Relaxed surfaces of Mg3Rh3Bi (R-3m)

Miller indices refer to the conventional cell with roughly a = 9.0 Å, c = 5.4 Å. A slab's termination, or an adsorbate's site, needn't be the most stable one. Unless it was free, the lattice is the bulk crystal's, which may come from another functional.

A (11-20) slab (2 Bi, 6 Mg and 6 Rh atoms), relaxed in RPBE with the first 7 atoms held:
14
Lattice="5.5234 0 0 1.8411 5.232 0 0 0 21.2566" pbc="T T F"
Mg 4.575 1.308 5.859
Mg 2.79 3.924 5.859
Rh 1.83 1.263 6.114
Rh 5.535 3.969 6.114
Rh 0 0 8.246
Mg 2.762 0 8.246
Bi 0.921 2.616 8.246
Rh 1.853 1.275 10.508
Mg 4.611 1.281 10.479
Mg 2.753 3.951 10.479
Rh 5.512 3.957 10.508
Rh 3.682 2.616 12.533
Mg 0.921 2.616 12.667
Bi 2.762 0 12.92

A (11-20) slab (2 Bi, 6 Mg and 6 Rh atoms), relaxed in RPBE with the first 7 atoms held:
14
Lattice="5.5234 0 0 1.8411 5.232 0 0 0 21.2566" pbc="T T F"
Bi 2.762 0 5.84
Mg 0.921 2.616 6.061
Rh 3.682 2.616 6.185
Rh 1.841 1.308 8.246
Mg 4.603 1.308 8.246
Mg 2.762 3.924 8.246
Rh 5.523 3.924 8.246
Rh 0 0 10.49
Mg 2.762 0 10.477
Bi 0.921 2.616 10.514
Rh 1.842 1.246 12.629
Rh 5.522 3.986 12.629
Mg 4.585 1.315 12.885
Mg 2.78 3.917 12.885

A (11-20) slab with C added as an adsorbate (2 Bi, 1 C, 6 Mg and 6 Rh atoms), relaxed in RPBE with the first 7 atoms held:
15
Lattice="5.5234 0 0 1.8411 5.232 0 0 0 21.2566" pbc="T T F"
Bi 2.762 0 5.84
Mg 0.921 2.616 6.061
Rh 3.682 2.616 6.185
Rh 1.841 1.308 8.246
Mg 4.603 1.308 8.246
Mg 2.762 3.924 8.246
Rh 5.523 3.924 8.246
Mg 2.766 0.003 10.498
Bi 0.926 2.62 10.455
Rh 0.005 0.005 10.608
Rh 1.766 1.283 12.743
Rh 5.619 3.961 12.741
Mg 4.605 1.36 13.03
Mg 2.779 3.885 13.033
C 2.772 0.006 13.599

A (11-20) slab with Bi2Mg4 beyond the crystal's formula (6 Bi, 16 Mg and 12 Rh atoms), relaxed in r2SCAN:
34
Lattice="6.2805 0 0 -0.0717 8.8563 0 0 0 27.821" pbc="T T F"
Bi 1.497 2.124 9.261
Bi 4.722 6.935 9.261
Mg 3.305 4.433 9.361
Mg 4.829 2.057 9.568
Mg 1.393 6.613 9.57
Rh 6.137 4.428 9.668
Mg 1.625 0.033 11.641
Rh 3.166 2.286 11.617
Rh 3.079 6.564 11.611
Rh 0.024 2.132 11.714
Rh 6.188 6.732 11.718
Mg 4.572 8.825 11.725
Mg 1.47 4.385 11.752
Mg 4.785 4.463 11.857
Rh 0 0 13.911
Mg 1.613 2.156 13.891
Bi 4.687 2.199 13.928
Rh 3.104 4.428 13.911
Bi 1.522 6.658 13.893
Mg 4.596 6.7 13.93
Mg 1.423 4.393 15.964
Mg 1.637 0.031 16.097
Rh 0.021 2.124 16.103
Mg 4.739 4.471 16.069
Rh 6.185 6.725 16.107
Rh 3.13 2.292 16.21
Rh 3.043 6.57 16.204
Mg 4.584 8.823 16.18
Rh 0.072 4.429 18.153
Mg 4.816 2.243 18.251
Mg 1.38 6.799 18.253
Mg 2.904 4.424 18.46
Bi 1.487 1.922 18.56
Bi 4.712 6.732 18.56

A (11-20) slab with Bi2Mg2 beyond the crystal's formula (6 Bi, 14 Mg and 12 Rh atoms), relaxed in r2SCAN:
32
Lattice="6.2805 0 0 -0.0717 8.8563 0 0 0 23.3674" pbc="T T F"
Bi 4.641 2.231 7.106
Bi 1.568 6.625 7.106
Mg 1.428 2.47 7.351
Mg 4.781 6.386 7.351
Rh 3.104 4.428 7.499
Mg 4.726 0.009 9.367
Rh 3.129 2.152 9.441
Rh 3.079 6.705 9.441
Mg 1.483 8.848 9.367
Rh 6.231 2.227 9.474
Mg 4.668 4.389 9.536
Mg 1.541 4.467 9.536
Rh -0.022 6.63 9.474
Rh 3.14 0 11.684
Bi 1.553 2.19 11.684
Mg 4.692 2.158 11.684
Rh -0.036 4.428 11.684
Mg 1.517 6.698 11.684
Bi 4.656 6.666 11.684
Mg 4.668 4.389 13.831
Mg 1.541 4.467 13.831
Rh 3.129 2.152 13.926
Rh 6.231 2.227 13.894
Rh -0.022 6.63 13.894
Rh 3.079 6.705 13.926
Mg 4.726 0.009 14
Mg 1.483 8.848 14
Rh 3.104 4.428 15.868
Mg 1.428 2.47 16.016
Mg 4.781 6.386 16.016
Bi 4.641 2.231 16.262
Bi 1.568 6.625 16.262

A (11-20) slab with Bi2Mg6Rh2 beyond the crystal's formula (4 Bi, 12 Mg and 8 Rh atoms), relaxed in r2SCAN:
24
Lattice="5.408 0 0 1.8027 5.1427 0 0 0 27.821" pbc="T T F"
Bi 0.23 0.114 6.234
Mg 2.879 0.054 7.349
Mg 6.341 2.682 7.314
Rh 1.787 1.288 9.421
Mg 4.52 1.302 9.447
Mg 2.67 3.826 9.383
Rh 5.369 3.826 9.519
Rh 3.535 2.521 11.748
Mg 6.26 2.539 11.686
Bi 4.404 5.11 11.678
Rh 1.722 1.231 13.924
Mg 4.437 1.224 13.893
Mg 2.634 3.795 13.927
Rh 5.327 3.802 13.897
Bi 6.205 2.538 16.143
Mg 4.461 5.112 16.135
Rh 7.142 5.092 16.072
Rh 1.764 1.254 18.301
Mg 4.475 1.253 18.446
Mg 2.72 3.871 18.366
Rh 5.393 3.859 18.401
Mg 2.729 0.109 20.508
Mg 1.086 2.633 20.473
Bi 3.846 2.679 21.588

A (11-20) slab with Bi4Mg2Rh4 beyond the crystal's formula (6 Bi, 8 Mg and 10 Rh atoms), relaxed in r2SCAN:
24
Lattice="5.408 0 0 1.8027 5.1427 0 0 0 27.821" pbc="T T F"
Bi 2.704 0 7.059
Bi 0.901 2.571 7.096
Rh 0 0 7.477
Rh 1.844 1.298 9.429
Rh 5.366 3.845 9.429
Mg 4.526 1.328 9.47
Mg 2.684 3.815 9.47
Bi 2.704 0 11.671
Mg 0.901 2.571 11.674
Rh 3.605 2.571 11.708
Rh 1.803 1.286 13.911
Mg 4.507 1.286 13.911
Mg 2.704 3.857 13.911
Rh 5.408 3.857 13.911
Rh 0 0 16.113
Mg 2.704 0 16.147
Bi 0.901 2.571 16.15
Mg 4.487 1.243 18.351
Rh 1.761 1.273 18.392
Mg 2.724 3.899 18.351
Rh 5.449 3.869 18.392
Rh 3.605 2.571 20.344
Bi 2.704 0 20.725
Bi 0.901 2.571 20.762
